Relaxed structures: Zr5TaGe4

One point defect at a time was put into Zr5TaGe4: Zr vacancy (4-fold site); Zr vacancy (6-fold site); Ge interstitial. The perfect cell has 30 atoms. Its lattice was held, and the atoms relaxed.

A neutral Zr vacancy (4-fold site) in Zr5TaGe4 (P4/m), 30-atom cell, relaxed in r2SCAN:
{"group": "P4/m", "cell": {"a": 7.083, "c": 11.317}, "sites": [["Ge", "4j", 0.1254, 0.6311, 0], ["Ge", "8l", 0.1302, 0.6292, 0.3317], ["Ta", "1c", 0.5, 0.5, 0], ["Ta", "2h", 0.5, 0.5, 0.3263], ["Zr", "2g", 0, 0, 0.3481], ["Zr", "4k", 0.18, 0.3346, 0.5], ["Zr", "8l", 0.1791, 0.333, 0.1647]]}

A neutral Zr vacancy (4-fold site) in Zr5TaGe4 (P4/m), 30-atom cell, relaxed in PBEsol:
{"group": "P4/m", "cell": {"a": 7.041, "c": 11.14}, "sites": [["Ge", "4j", 0.125, 0.6323, 0], ["Ge", "8l", 0.1299, 0.6295, 0.3321], ["Ta", "1c", 0.5, 0.5, 0], ["Ta", "2h", 0.5, 0.5, 0.3275], ["Zr", "2g", 0, 0, 0.3462], ["Zr", "4k", 0.1797, 0.3342, 0.5], ["Zr", "8l", 0.1792, 0.3334, 0.1651]]}

A neutral Zr vacancy (6-fold site) in Zr5TaGe4 (P4/m), 30-atom cell, relaxed in r2SCAN:
29
Lattice="7.0833 0 0 0 7.0833 0 0 0 11.3171" pbc="T T T"
Ge 0.934 4.418 0.02
Zr 0.011 7.077 0.022
Ge 2.576 0.995 0.104
Zr 4.716 1.275 1.886
Zr 5.804 4.73 1.886
Zr 2.385 5.79 1.886
Ge 2.576 0.995 3.669
Zr 0.011 7.077 3.75
Ge 6.161 2.632 3.776
Ta 3.553 3.533 3.774
Ge 0.934 4.418 3.753
Ge 4.441 6.177 3.793
Zr 4.719 1.264 5.644
Zr 1.271 2.345 5.65
Zr 2.35 5.823 5.639
Zr 5.85 4.726 5.661
Ge 2.634 0.917 7.545
Ge 6.158 2.623 7.545
Ta 3.548 3.537 7.545
Ge 0.94 4.444 7.545
Ge 4.447 6.149 7.545
Zr 7.082 7.077 7.545
Zr 4.719 1.264 9.446
Zr 1.271 2.345 9.44
Zr 5.85 4.726 9.429
Zr 2.35 5.823 9.45
Ge 6.161 2.632 11.314
Ta 3.553 3.533 11.316
Ge 4.441 6.177 11.297

A neutral Zr vacancy (6-fold site) in Zr5TaGe4 (P4/m), 30-atom cell, relaxed in PBEsol:
29
Lattice="7.0413 0 0 0 7.0413 0 0 0 11.14" pbc="T T T"
Ge 6.138 2.611 0.002
Ta 3.542 3.516 0.001
Ge 0.932 4.383 0.031
Zr 0.008 7.025 0.022
Ge 2.548 1.004 0.137
Zr 4.707 1.259 1.857
Zr 5.757 4.711 1.857
Zr 2.367 5.764 1.857
Ge 2.548 1.004 3.577
Ge 6.138 2.611 3.711
Ta 3.542 3.516 3.712
Ge 0.932 4.383 3.683
Ge 4.411 6.149 3.737
Zr 0.008 7.025 3.692
Zr 2.327 5.792 5.549
Zr 4.69 1.258 5.555
Zr 1.265 2.327 5.559
Zr 5.814 4.696 5.568
Ge 2.618 0.907 7.427
Ge 6.126 2.602 7.427
Ta 3.526 3.516 7.427
Ge 0.933 4.416 7.427
Ge 4.421 6.113 7.427
Zr 7.039 7.032 7.427
Zr 4.69 1.258 9.298
Zr 1.265 2.327 9.294
Zr 5.814 4.696 9.286
Zr 2.327 5.792 9.304
Ge 4.411 6.149 11.117

A neutral Ge interstitial in Zr5TaGe4 (P4/m), 30-atom cell, relaxed in r2SCAN:
{"group": "P4/m", "cell": {"a": 7.083, "c": 11.317}, "sites": [["Ge", "1d", 0.5, 0.5, 0.5], ["Ge", "4j", 0.1321, 0.6271, 0], ["Ge", "8l", 0.1304, 0.6299, 0.3281], ["Ta", "1c", 0.5, 0.5, 0], ["Ta", "2h", 0.5, 0.5, 0.2873], ["Zr", "1a", 0, 0, 0], ["Zr", "2g", 0, 0, 0.3329], ["Zr", "4k", 0.1636, 0.3273, 0.5], ["Zr", "8l", 0.1709, 0.3284, 0.163]]}

A neutral Ge interstitial in Zr5TaGe4 (P4/m), 30-atom cell, relaxed in PBEsol:
{"group": "P4/m", "cell": {"a": 7.041, "c": 11.14}, "sites": [["Ge", "1d", 0.5, 0.5, 0.5], ["Ge", "4j", 0.1324, 0.6272, 0], ["Ge", "8l", 0.1317, 0.6296, 0.3284], ["Ta", "1c", 0.5, 0.5, 0], ["Ta", "2h", 0.5, 0.5, 0.2845], ["Zr", "1a", 0, 0, 0], ["Zr", "2g", 0, 0, 0.3324], ["Zr", "4k", 0.1632, 0.3268, 0.5], ["Zr", "8l", 0.1701, 0.3275, 0.1629]]}
